Relaxed structures from a DFT study of B on C's site next to F on C's site in SiC (P63mc)

They can include metastable forms and reference structures, such as a clean host or a free molecule. Learned potentials proposed many of the starting structures, and made any amorphous part.

A periodic cell (BC78FSi80, charge +2), relaxed in HSE06:
160
Lattice="-6.1457 10.6446 0 7.6821 -2.6612 -10.0564 -12.2914 -5.3223 0" pbc="T T T"
Si -0.004 -5.325 -10.051
Si -1.539 -2.661 -10.054
Si -6.135 0.004 -10.052
Si -4.6 2.656 -10.054
Si -1.532 2.655 -10.055
Si 1.533 2.658 -10.052
Si -3.054 -5.326 -10.034
Si 1.49 -2.672 -10.048
Si -7.687 -2.627 -10.046
Si -4.595 -2.624 -10.048
Si -9.187 -0.032 -10.049
Si 3.057 0.008 -10.037
Si -10.453 2.489 -9.963
Si -7.631 2.653 -10.049
Si -3.101 5.291 -10.047
Si 0.012 5.307 -10.036
Si -6.143 -5.009 -9.94
Si 4.332 -2.821 -9.941
C -6.162 -5.298 -8.158
C -3.056 -5.289 -8.166
C -7.685 -2.655 -8.169
C -4.61 -2.656 -8.169
C 1.518 -2.661 -8.168
C 4.577 -2.659 -8.159
C -1.536 -2.648 -8.172
C -9.206 -0.023 -8.172
C -6.143 0.001 -8.169
C -3.073 -0.001 -8.171
C 0 0.004 -8.172
C 3.067 0.003 -8.167
B -10.803 2.69 -8.167
C -7.65 2.662 -8.171
C -4.599 2.66 -8.171
C -1.54 2.651 -8.172
C 1.537 2.661 -8.171
C -6.146 5.324 -8.169
C -3.08 5.319 -8.168
C -0.02 5.292 -8.168
Si -4.588 -6.159 -7.519
Si -6.153 -3.504 -7.515
Si -3.063 -3.531 -7.537
Si -0.017 -3.549 -7.537
Si -7.679 -0.885 -7.534
Si -4.609 -0.879 -7.542
Si -1.536 -0.882 -7.547
Si 1.525 -0.885 -7.54
Si 4.59 -0.877 -7.531
Si -9.183 1.757 -7.542
Si -6.131 1.776 -7.538
Si -3.073 1.77 -7.547
Si 0 1.776 -7.547
Si 3.067 1.782 -7.536
Si -7.68 4.436 -7.536
Si -4.618 4.428 -7.538
Si -1.545 4.416 -7.542
Si 1.536 4.434 -7.539
Si -3.121 7.08 -7.518
Si -0.033 7.054 -7.521
C -7.679 -6.211 -5.653
C -4.615 -0.887 -5.65
C -1.537 -0.885 -5.652
C -3.076 1.774 -5.652
C 0 1.777 -5.653
C -1.542 4.436 -5.652
C -9.22 -3.547 -5.649
C -6.15 -3.543 -5.641
C -3.074 -3.542 -5.648
C -10.758 -0.883 -5.649
C -7.684 -0.886 -5.648
C 1.538 -0.887 -5.65
C -12.314 1.764 -5.632
C -9.215 1.773 -5.645
C -6.145 1.775 -5.648
C -7.687 4.437 -5.649
C -4.613 4.435 -5.648
C -10.757 4.46 -5.631
C -6.15 7.097 -5.648
C -3.079 7.096 -5.645
Si -3.081 -0.003 -5.059
Si 0.003 0 -5.054
Si -1.538 2.668 -5.059
Si -9.214 -5.321 -5.033
Si -6.144 -5.318 -5.019
Si -10.753 -2.655 -5.034
Si -7.687 -2.655 -5.023
Si -4.608 -2.66 -5.027
Si -1.539 -2.661 -5.032
Si -9.22 0.004 -5.028
Si -6.151 0.003 -5.031
Si -10.761 2.666 -5.046
Si -7.684 2.663 -5.029
Si -4.614 2.662 -5.032
Si -9.218 5.328 -5.021
Si -6.152 5.321 -5.029
Si -3.077 5.319 -5.031
Si -0.004 5.322 -5.025
Si -4.614 7.982 -5.031
Si -1.539 7.981 -5.02
C -9.213 -5.326 -3.151
C -10.756 2.661 -3.151
C -4.604 7.981 -3.15
C -10.754 -2.66 -3.142
C -7.684 -2.661 -3.14
C -4.61 -2.66 -3.14
C -12.293 -0.005 -3.137
C -9.219 -0.001 -3.142
C -6.147 -0.001 -3.142
C -3.079 -0.003 -3.146
C 0.002 -0.001 -3.136
C -13.829 2.662 -3.139
C -7.681 2.662 -3.142
C -4.609 2.661 -3.136
C -1.537 2.665 -3.146
C -12.293 5.324 -3.139
C -9.215 5.324 -3.137
C -6.146 5.321 -3.143
C -3.07 5.321 -3.144
C -7.683 7.983 -3.14
Si -1.543 0.89 -2.717
Si -10.732 -4.431 -2.536
Si -7.677 -4.435 -2.516
Si -12.282 -1.771 -2.529
Si -9.214 -1.77 -2.513
Si -6.149 -1.776 -2.517
Si -3.074 -1.785 -2.53
Si -13.825 0.89 -2.517
Si -10.752 0.891 -2.522
Si -7.687 0.89 -2.52
Si -4.623 0.888 -2.531
Si -15.359 3.546 -2.517
Si -12.287 3.547 -2.516
Si -9.22 3.546 -2.519
Si -6.152 3.55 -2.515
Si -3.079 3.555 -2.531
Si -10.753 6.205 -2.517
Si -7.682 6.203 -2.512
Si -4.611 6.205 -2.524
Si -6.139 8.851 -2.535
F -1.611 0.93 -0.905
C -10.718 -4.429 -0.655
C -6.133 8.838 -0.655
C -12.282 -1.784 -0.627
C -9.22 -1.775 -0.622
C -6.147 -1.775 -0.622
C -13.825 0.887 -0.622
C -10.749 0.889 -0.627
C -7.689 0.891 -0.627
C -4.616 0.893 -0.628
C -15.357 3.545 -0.623
C -12.285 3.547 -0.624
C -9.216 3.547 -0.626
C -6.143 3.546 -0.622
C -3.078 3.545 -0.629
C -13.81 6.213 -0.626
C -10.747 6.204 -0.625
C -7.679 6.21 -0.622
C -4.61 6.196 -0.632
C -9.208 8.866 -0.628
Si -10.751 2.666 0
Si -7.686 2.664 0

A periodic cell (BC78FSi80), relaxed in HSE06:
160
Lattice="-6.1457 10.6446 0 7.6821 -2.6612 -10.0564 -12.2914 -5.3223 0" pbc="T T T"
Si 0.005 -5.323 -10.051
Si -7.685 -2.654 -10.054
Si 1.55 -2.667 -10.054
Si -6.157 -0.009 -10.054
Si -7.688 2.664 -10.055
Si -1.507 -2.671 -10.02
Si -3.045 -0.01 -10.033
Si 0.03 -0.012 -10.026
Si -1.525 2.655 -10.04
C -6.16 -5.309 -8.19
C -3.06 -5.316 -8.183
C -7.691 -2.654 -8.169
C -4.609 -2.659 -8.167
C 1.536 -2.664 -8.169
C 4.589 -2.654 -8.204
C -9.22 0.008 -8.175
C -6.142 0.009 -8.17
C -3.078 0.007 -8.154
C 3.07 0.003 -8.174
C -10.761 2.67 -8.183
C -7.684 2.662 -8.164
C -4.609 2.654 -8.175
C -1.536 2.661 -8.162
C 1.533 2.66 -8.177
C -6.143 5.318 -8.166
C -3.074 5.318 -8.178
C -0.003 5.311 -8.2
C -1.524 -2.669 -8.142
C 0.009 -0.005 -8.149
Si -4.615 -6.172 -7.602
Si -6.152 -3.535 -7.551
Si 4.603 -0.883 -7.558
Si -9.222 1.776 -7.556
Si 1.537 4.434 -7.553
Si -3.08 7.092 -7.552
Si -0.036 7.088 -7.617
Si 0.005 -3.555 -7.528
Si -3.073 -3.549 -7.537
Si -7.684 -0.88 -7.542
Si -4.609 -0.889 -7.536
Si -1.534 -0.89 -7.531
Si 1.541 -0.891 -7.533
Si -6.145 1.775 -7.536
Si -3.07 1.776 -7.529
Si 0.001 1.775 -7.533
Si 3.068 1.778 -7.542
Si -7.682 4.436 -7.539
Si -4.607 4.432 -7.541
Si -1.539 4.434 -7.543
C -12.351 1.783 -5.758
C -7.698 -6.2 -5.664
C -9.225 -3.541 -5.652
C -6.158 -3.531 -5.659
C -10.745 -0.883 -5.678
C -7.686 -0.868 -5.652
C -4.609 4.432 -5.652
C -1.539 4.443 -5.664
C -10.775 4.482 -5.723
C -3.093 7.095 -5.661
C -3.079 -3.568 -5.64
C -4.606 -0.892 -5.647
C -1.539 -0.894 -5.643
C 1.532 -0.888 -5.645
C -9.256 1.798 -5.619
C -6.151 1.773 -5.646
C -3.07 1.776 -5.643
C 0 1.778 -5.645
C -7.687 4.427 -5.647
C -6.151 7.087 -5.643
Si -10.842 2.7 -5.35
Si -6.175 -5.295 -5.057
Si -1.575 7.991 -5.056
Si -4.61 -2.668 -5.028
Si -1.544 -2.674 -5.026
Si -10.758 -2.647 -5.023
Si -7.693 -2.646 -5.032
Si -12.28 0.022 -5.048
Si -9.232 -0.001 -5.01
Si -6.138 -0.004 -5.025
Si -3.069 0 -5.025
Si -0.004 0.003 -5.026
Si 3.06 0.011 -5.029
Si -7.678 2.664 -5.009
Si -4.604 2.662 -5.023
Si -1.53 2.678 -5.02
Si -9.227 5.295 -5.024
Si -6.145 5.314 -5.024
Si -3.068 5.323 -5.024
Si -4.622 7.982 -5.028
F -11.367 3.019 -3.679
C -13.926 2.701 -3.158
C -12.335 5.367 -3.154
C -9.24 -5.308 -3.143
C -10.739 -2.663 -3.14
C -4.602 -2.694 -3.143
C -7.679 -2.65 -3.146
C -9.129 -0.016 -3.134
C -6.095 -0.023 -3.143
C -3.056 -0.009 -3.143
C -0.007 -0.005 -3.143
B -12.194 0.145 -3.127
C -7.612 2.623 -3.133
C -4.582 2.659 -3.141
C -1.517 2.677 -3.139
C -9.267 5.194 -3.133
C -6.156 5.305 -3.142
C -3.091 5.336 -3.141
C -7.704 7.944 -3.143
C -4.645 7.981 -3.144
Si -10.766 -4.423 -2.519
Si -7.718 -4.4 -2.512
Si -9.209 -1.771 -2.509
Si -6.129 -1.791 -2.514
Si -3.074 -1.789 -2.52
Si -12.254 -1.721 -2.511
Si -13.838 0.92 -2.501
Si -7.612 0.854 -2.507
Si -4.582 0.884 -2.518
Si -1.529 0.901 -2.521
Si -6.114 3.537 -2.508
Si -15.432 3.57 -2.515
Si -3.052 3.562 -2.518
Si -12.534 3.67 -2.505
Si -7.712 6.149 -2.518
Si -10.756 6.174 -2.509
Si -4.624 6.206 -2.514
Si -6.173 8.858 -2.519
Si -10.551 0.958 -2.402
Si -9.166 3.363 -2.41
C -12.275 3.533 -0.667
C -10.753 -4.432 -0.626
C -12.282 -1.778 -0.607
C -9.206 -1.774 -0.617
C -6.139 -1.782 -0.622
C -13.839 0.899 -0.598
C -7.661 0.88 -0.612
C -4.605 0.889 -0.631
C -1.536 0.891 -0.629
C -9.182 3.541 -0.551
C -6.133 3.543 -0.619
C -15.37 3.555 -0.623
C -3.069 3.557 -0.627
C -13.828 6.206 -0.62
C -10.748 6.195 -0.621
C -7.685 6.195 -0.632
C -4.615 6.213 -0.622
C -9.219 8.865 -0.632
C -6.152 8.87 -0.629
C -10.707 0.881 -0.534
Si -10.749 -2.654 -0.008
Si -12.284 0.002 -0.007
Si -3.076 0.002 -0.024
Si -0.001 0.004 -0.02
Si -4.598 2.662 -0.004
Si -1.533 2.671 -0.017
Si -12.284 5.324 -0.002
Si -6.146 5.316 -0.003
Si -10.751 7.976 -0.004
Si -7.686 7.971 -0.021
Si -4.616 7.986 -0.005

A periodic cell (BC78FSi80, charge +2), relaxed in DD-r2SCAN (15.1% exact exchange):
160
Lattice="-6.1389 10.6329 0 7.6736 -2.6582 -10.0476 -12.2778 -5.3164 0" pbc="T T T"
Si -3.051 -5.321 -10.025
Si -0.004 -5.32 -10.041
Si -1.537 -2.659 -10.044
Si 1.487 -2.669 -10.038
Si -7.679 -2.624 -10.037
Si -4.59 -2.621 -10.038
Si -9.177 -0.033 -10.04
Si -6.128 0.004 -10.043
Si 3.054 0.007 -10.028
Si -10.44 2.486 -9.952
Si -7.622 2.65 -10.039
Si -4.595 2.652 -10.045
Si -1.53 2.652 -10.046
Si 1.531 2.654 -10.043
Si -3.098 5.285 -10.038
Si 0.012 5.301 -10.026
Si -6.137 -5.003 -9.93
Si 4.325 -2.819 -9.931
C -6.155 -5.293 -8.152
C -3.052 -5.284 -8.159
C -7.676 -2.652 -8.161
C -4.605 -2.652 -8.161
C 1.516 -2.658 -8.161
C 4.572 -2.656 -8.153
C -1.535 -2.646 -8.164
C -9.195 -0.023 -8.165
C -6.136 0.001 -8.161
C -3.069 -0.001 -8.164
C 0 0.003 -8.165
C 3.064 0.003 -8.16
C -1.538 2.648 -8.164
B -10.791 2.686 -8.161
C -7.642 2.659 -8.164
C -4.594 2.657 -8.164
C 1.535 2.658 -8.164
C -6.139 5.318 -8.161
C -3.076 5.312 -8.161
C -0.02 5.286 -8.161
Si -4.583 -6.154 -7.513
Si -6.146 -3.5 -7.507
Si -3.06 -3.528 -7.529
Si -0.017 -3.546 -7.529
Si -7.67 -0.884 -7.527
Si -4.604 -0.878 -7.534
Si -1.534 -0.881 -7.54
Si 1.523 -0.884 -7.533
Si 4.585 -0.876 -7.525
Si -9.174 1.755 -7.535
Si -6.124 1.773 -7.531
Si -3.069 1.768 -7.54
Si 0 1.773 -7.54
Si 3.064 1.78 -7.529
Si -7.672 4.431 -7.529
Si -4.613 4.423 -7.53
Si -1.543 4.411 -7.535
Si 1.535 4.429 -7.532
Si -0.032 7.046 -7.515
Si -3.118 7.072 -7.511
C -7.671 -6.205 -5.649
C -9.209 -3.543 -5.644
C -6.143 -3.539 -5.636
C -3.07 -3.538 -5.643
C -10.746 -0.883 -5.644
C -7.675 -0.885 -5.642
C -4.609 -0.887 -5.645
C -1.535 -0.884 -5.647
C 1.536 -0.887 -5.645
C -12.3 1.762 -5.627
C -9.205 1.771 -5.639
C -6.138 1.773 -5.642
C -3.072 1.772 -5.647
C 0 1.774 -5.648
C -7.678 4.432 -5.643
C -4.608 4.429 -5.642
C -1.54 4.43 -5.646
C -10.745 4.455 -5.626
C -6.144 7.089 -5.642
C -3.076 7.088 -5.64
Si -3.077 -0.003 -5.054
Si -1.537 2.664 -5.054
Si -9.204 -5.316 -5.028
Si -6.137 -5.313 -5.015
Si -7.679 -2.652 -5.018
Si -4.602 -2.657 -5.022
Si -1.537 -2.659 -5.027
Si -9.21 0.003 -5.023
Si -6.144 0.003 -5.026
Si 0.003 0 -5.049
Si -10.749 2.663 -5.041
Si -7.675 2.66 -5.024
Si -4.608 2.658 -5.027
Si 1.536 2.664 -5.029
Si -9.208 5.322 -5.016
Si -6.145 5.315 -5.024
Si -3.074 5.312 -5.026
Si -0.004 5.316 -5.02
Si -4.61 7.973 -5.026
Si -1.537 7.972 -5.016
C -9.203 -5.321 -3.148
C -10.742 -2.658 -3.139
C -7.675 -2.658 -3.137
C -4.604 -2.657 -3.137
C -12.279 -0.006 -3.134
C -9.209 -0.001 -3.139
C -6.14 -0.001 -3.139
C -3.074 -0.002 -3.143
C 0 0 -3.134
C -13.814 2.658 -3.136
C -10.744 2.658 -3.148
C -7.673 2.658 -3.139
C -4.603 2.657 -3.133
C -1.535 2.66 -3.144
C -12.279 5.318 -3.136
C -9.205 5.318 -3.135
C -6.139 5.315 -3.139
C -3.067 5.315 -3.14
C -7.675 7.974 -3.137
C -4.599 7.972 -3.147
Si -1.541 0.888 -2.711
Si -10.721 -4.427 -2.533
Si -7.668 -4.43 -2.514
Si -12.269 -1.77 -2.526
Si -9.204 -1.769 -2.51
Si -6.142 -1.774 -2.514
Si -3.07 -1.782 -2.527
Si -13.81 0.888 -2.514
Si -10.74 0.889 -2.519
Si -7.678 0.888 -2.517
Si -4.616 0.887 -2.528
Si -15.342 3.542 -2.514
Si -12.273 3.543 -2.513
Si -9.21 3.542 -2.516
Si -6.145 3.545 -2.512
Si -3.075 3.55 -2.528
Si -10.741 6.198 -2.514
Si -7.673 6.196 -2.509
Si -4.605 6.198 -2.521
Si -6.133 8.842 -2.532
F -1.608 0.929 -0.914
C -10.707 -4.425 -0.654
C -6.126 8.829 -0.653
C -12.269 -1.783 -0.626
C -9.21 -1.773 -0.621
C -6.14 -1.773 -0.62
C -13.809 0.886 -0.621
C -10.737 0.888 -0.626
C -7.68 0.889 -0.626
C -4.61 0.89 -0.627
C -15.339 3.54 -0.622
C -12.271 3.543 -0.623
C -9.205 3.543 -0.624
C -6.135 3.541 -0.621
C -3.074 3.54 -0.627
C -13.795 6.205 -0.625
C -10.735 6.197 -0.624
C -7.671 6.203 -0.621
C -4.605 6.189 -0.631
C -9.198 8.857 -0.626
Si -10.738 2.663 0.001
Si -7.678 2.66 0.001

A periodic cell (BC78FSi80), relaxed in DD-r2SCAN (15.1% exact exchange):
160
Lattice="-6.1389 10.6329 0 7.6736 -2.6582 -10.0476 -12.2778 -5.3164 0" pbc="T T T"
Si 0.004 -5.315 -10.041
Si -1.506 -2.666 -10.01
Si 1.548 -2.662 -10.044
Si -7.677 -2.649 -10.044
Si -6.151 -0.007 -10.045
Si -3.042 -0.008 -10.024
Si 0.029 -0.01 -10.016
Si -7.681 2.663 -10.045
Si -1.524 2.654 -10.03
C -6.153 -5.301 -8.182
C -3.058 -5.308 -8.175
C -4.605 -2.654 -8.158
C 1.534 -2.659 -8.161
C -7.683 -2.648 -8.161
C 4.584 -2.649 -8.195
C -9.211 0.011 -8.167
C -6.136 0.011 -8.163
C 3.066 0.005 -8.166
C -10.75 2.669 -8.177
C -7.677 2.661 -8.156
C -4.605 2.653 -8.167
C -1.535 2.661 -8.154
C 1.531 2.66 -8.169
C -6.137 5.315 -8.158
C -3.071 5.315 -8.17
C -0.004 5.308 -8.191
C -1.523 -2.663 -8.135
C -3.075 0.009 -8.147
C 0.008 -0.003 -8.141
Si -4.61 -6.163 -7.593
Si 4.597 -0.88 -7.551
Si -0.036 7.083 -7.608
Si -6.146 -3.529 -7.543
Si -3.07 -3.543 -7.529
Si 0.005 -3.548 -7.52
Si -7.676 -0.877 -7.535
Si -4.604 -0.885 -7.529
Si -1.533 -0.886 -7.523
Si 1.538 -0.888 -7.526
Si -9.214 1.777 -7.549
Si -6.14 1.775 -7.528
Si -3.067 1.776 -7.522
Si 0 1.776 -7.526
Si 3.064 1.778 -7.534
Si -7.674 4.433 -7.531
Si -4.603 4.429 -7.534
Si -1.538 4.431 -7.535
Si 1.535 4.431 -7.545
Si -3.077 7.086 -7.544
C -12.337 1.784 -5.751
C -7.69 -6.191 -5.658
C -6.152 -3.525 -5.653
C -10.734 -0.88 -5.672
C -1.538 4.44 -5.659
C -10.764 4.478 -5.716
C -3.09 7.09 -5.655
C -3.077 -3.561 -5.634
C -9.215 -3.534 -5.646
C -7.678 -0.865 -5.646
C -4.602 -0.889 -5.641
C -1.538 -0.891 -5.638
C 1.529 -0.885 -5.64
C -9.249 1.799 -5.611
C -6.145 1.773 -5.64
C -3.068 1.777 -5.638
C -0.001 1.779 -5.639
C -7.679 4.425 -5.641
C -4.605 4.429 -5.646
C -6.144 7.082 -5.637
Si -10.833 2.7 -5.337
Si -6.169 -5.286 -5.052
Si -1.574 7.985 -5.051
Si -4.606 -2.663 -5.022
Si -1.543 -2.669 -5.02
Si -10.747 -2.642 -5.018
Si -7.685 -2.641 -5.026
Si -12.267 0.025 -5.042
Si -9.222 0.001 -5.004
Si -6.132 -0.001 -5.02
Si -3.067 0.002 -5.02
Si -0.005 0.005 -5.021
Si 3.055 0.013 -5.024
Si -7.671 2.663 -5.003
Si -4.6 2.661 -5.017
Si -1.53 2.677 -5.015
Si -9.218 5.291 -5.019
Si -6.139 5.311 -5.019
Si -3.066 5.319 -5.019
Si -4.618 7.975 -5.022
F -11.363 3.02 -3.678
C -13.911 2.702 -3.154
C -12.322 5.363 -3.15
C -9.231 -5.299 -3.14
C -10.728 -2.658 -3.136
C -4.598 -2.688 -3.14
C -7.67 -2.645 -3.142
C -9.118 -0.015 -3.13
C -6.089 -0.021 -3.14
C -3.054 -0.006 -3.14
C -0.008 -0.003 -3.139
B -12.182 0.146 -3.125
C -7.604 2.623 -3.129
C -4.578 2.658 -3.138
C -1.517 2.676 -3.136
C -9.258 5.193 -3.13
C -6.149 5.302 -3.138
C -3.088 5.332 -3.137
C -7.696 7.938 -3.14
C -4.64 7.975 -3.141
Si -10.754 -4.416 -2.516
Si -7.709 -4.392 -2.509
Si -9.199 -1.768 -2.505
Si -6.123 -1.786 -2.51
Si -3.072 -1.784 -2.517
Si -12.242 -1.717 -2.508
Si -13.823 0.921 -2.498
Si -7.604 0.855 -2.504
Si -4.578 0.885 -2.515
Si -1.528 0.902 -2.518
Si -6.107 3.535 -2.504
Si -15.416 3.568 -2.512
Si -3.05 3.561 -2.515
Si -12.519 3.668 -2.505
Si -7.703 6.146 -2.514
Si -10.746 6.169 -2.506
Si -4.619 6.201 -2.511
Si -6.166 8.851 -2.515
Si -10.541 0.954 -2.398
Si -9.155 3.363 -2.406
C -12.262 3.532 -0.668
C -10.742 -4.424 -0.625
C -12.269 -1.773 -0.605
C -9.196 -1.77 -0.615
C -6.132 -1.778 -0.621
C -13.824 0.9 -0.597
C -7.653 0.881 -0.61
C -4.6 0.89 -0.629
C -1.535 0.893 -0.628
C -6.127 3.542 -0.617
C -15.355 3.553 -0.622
C -3.066 3.556 -0.625
C -13.813 6.202 -0.619
C -10.737 6.19 -0.62
C -7.678 6.191 -0.63
C -4.61 6.208 -0.62
C -9.21 8.858 -0.63
C -6.146 8.862 -0.628
C -10.696 0.881 -0.533
C -9.172 3.539 -0.55
Si -10.738 -2.649 -0.006
Si -12.271 0.004 -0.005
Si -3.073 0.004 -0.022
Si -0.002 0.006 -0.019
Si -4.594 2.662 -0.003
Si -1.532 2.67 -0.015
Si -12.271 5.321 -0.002
Si -6.14 5.313 -0.002
Si -10.739 7.97 -0.003
Si -7.678 7.964 -0.019
Si -4.612 7.979 -0.004

A periodic cell (BC78FSi80, charge +2), relaxed in r2SCAN:
160
Lattice="-6.1558 10.6621 0 7.6947 -2.6655 -10.0771 -12.3115 -5.3311 0" pbc="T T T"
Si -3.059 -5.335 -10.054
Si -0.004 -5.335 -10.071
Si -1.541 -2.666 -10.073
Si 1.492 -2.677 -10.067
Si -7.699 -2.631 -10.065
Si -4.603 -2.628 -10.067
Si -9.202 -0.032 -10.069
Si -6.145 0.005 -10.072
Si -0.004 0.002 -10.076
Si 3.063 0.007 -10.057
Si -7.643 2.657 -10.068
Si -4.608 2.66 -10.074
Si -1.534 2.659 -10.075
Si 1.535 2.661 -10.072
Si -3.107 5.3 -10.067
Si 0.012 5.316 -10.056
Si -6.153 -5.017 -9.959
Si 4.338 -2.826 -9.96
Si -10.47 2.493 -9.981
C -6.172 -5.307 -8.175
C -3.061 -5.298 -8.183
C -7.697 -2.659 -8.185
C -4.617 -2.66 -8.185
C -1.539 -2.654 -8.188
C 1.52 -2.666 -8.185
C 4.585 -2.664 -8.176
C -9.22 -0.023 -8.189
C -6.153 0.001 -8.186
C -3.078 -0.001 -8.188
C 0 0.003 -8.189
C 3.072 0.003 -8.184
B -10.82 2.693 -8.183
C -7.663 2.667 -8.188
C -4.607 2.664 -8.188
C -1.542 2.655 -8.189
C 1.539 2.665 -8.188
C -6.156 5.332 -8.185
C -3.085 5.327 -8.185
C -0.02 5.3 -8.185
Si -0.017 -3.556 -7.552
Si -3.068 -3.537 -7.552
Si -4.616 -0.88 -7.557
Si -1.539 -0.884 -7.562
Si 1.527 -0.887 -7.555
Si -9.199 1.76 -7.558
Si -6.141 1.778 -7.553
Si -3.077 1.773 -7.563
Si 0 1.778 -7.562
Si 3.072 1.785 -7.551
Si -7.693 4.443 -7.551
Si -4.626 4.435 -7.552
Si -1.547 4.423 -7.558
Si 1.539 4.441 -7.554
Si -4.596 -6.171 -7.535
Si -6.163 -3.51 -7.53
Si -7.692 -0.887 -7.549
Si 4.598 -0.878 -7.547
Si -3.126 7.091 -7.533
Si -0.032 7.066 -7.537
C -7.692 -6.222 -5.665
C -9.235 -3.553 -5.66
C -6.16 -3.549 -5.652
C -3.079 -3.548 -5.659
C -10.776 -0.886 -5.661
C -7.697 -0.887 -5.659
C -4.622 -0.889 -5.662
C -1.539 -0.887 -5.664
C 1.54 -0.889 -5.662
C -9.23 1.776 -5.655
C -6.155 1.778 -5.659
C -3.081 1.777 -5.664
C 0 1.779 -5.665
C -7.699 4.444 -5.66
C -4.621 4.441 -5.659
C -1.544 4.443 -5.664
C -6.161 7.108 -5.659
C -3.084 7.107 -5.656
C -12.334 1.767 -5.643
C -10.775 4.467 -5.643
Si -3.086 -0.003 -5.069
Si 0.003 0 -5.065
Si -10.778 2.67 -5.055
Si -1.541 2.672 -5.069
Si -9.229 -5.331 -5.043
Si -6.153 -5.328 -5.029
Si -7.7 -2.659 -5.033
Si -4.615 -2.664 -5.037
Si -1.541 -2.666 -5.042
Si -9.235 0.003 -5.038
Si -6.161 0.003 -5.04
Si -7.696 2.667 -5.038
Si -4.621 2.666 -5.042
Si 1.54 2.671 -5.044
Si -9.234 5.337 -5.03
Si -6.162 5.329 -5.038
Si -3.082 5.327 -5.04
Si -0.004 5.33 -5.034
Si -4.622 7.995 -5.04
Si -1.541 7.993 -5.03
C -9.229 -5.335 -3.157
C -3.083 -0.003 -3.153
C -10.774 2.665 -3.157
C -1.539 2.668 -3.154
C -4.612 7.994 -3.156
C -10.772 -2.665 -3.148
C -7.696 -2.666 -3.147
C -4.617 -2.664 -3.146
C -12.313 -0.006 -3.144
C -9.234 -0.001 -3.148
C -6.156 -0.001 -3.148
C 0.001 -0.001 -3.144
C -13.852 2.666 -3.145
C -7.694 2.666 -3.148
C -4.616 2.664 -3.142
C -12.313 5.332 -3.146
C -9.231 5.332 -3.144
C -6.156 5.33 -3.149
C -3.075 5.329 -3.15
C -7.696 7.996 -3.146
Si -1.545 0.891 -2.724
Si -10.751 -4.439 -2.54
Si -7.689 -4.442 -2.521
Si -12.303 -1.775 -2.533
Si -9.23 -1.773 -2.517
Si -6.159 -1.779 -2.521
Si -3.078 -1.787 -2.534
Si -13.848 0.891 -2.521
Si -10.77 0.892 -2.526
Si -7.699 0.891 -2.524
Si -4.629 0.889 -2.535
Si -15.384 3.552 -2.521
Si -12.307 3.553 -2.521
Si -9.235 3.552 -2.523
Si -6.161 3.555 -2.519
Si -3.084 3.559 -2.535
Si -10.77 6.215 -2.522
Si -7.694 6.213 -2.516
Si -4.618 6.215 -2.529
Si -6.15 8.866 -2.539
F -1.612 0.931 -0.915
C -10.736 -4.437 -0.656
C -6.143 8.853 -0.655
C -12.303 -1.787 -0.628
C -9.235 -1.778 -0.622
C -6.158 -1.779 -0.623
C -13.847 0.889 -0.623
C -10.766 0.89 -0.628
C -7.701 0.892 -0.628
C -4.624 0.893 -0.629
C -15.381 3.55 -0.624
C -12.305 3.553 -0.625
C -9.231 3.553 -0.626
C -6.152 3.551 -0.623
C -3.083 3.551 -0.629
C -13.833 6.222 -0.627
C -10.765 6.214 -0.626
C -7.692 6.22 -0.622
C -4.617 6.206 -0.633
C -9.223 8.881 -0.628
Si -10.768 2.67 0.001
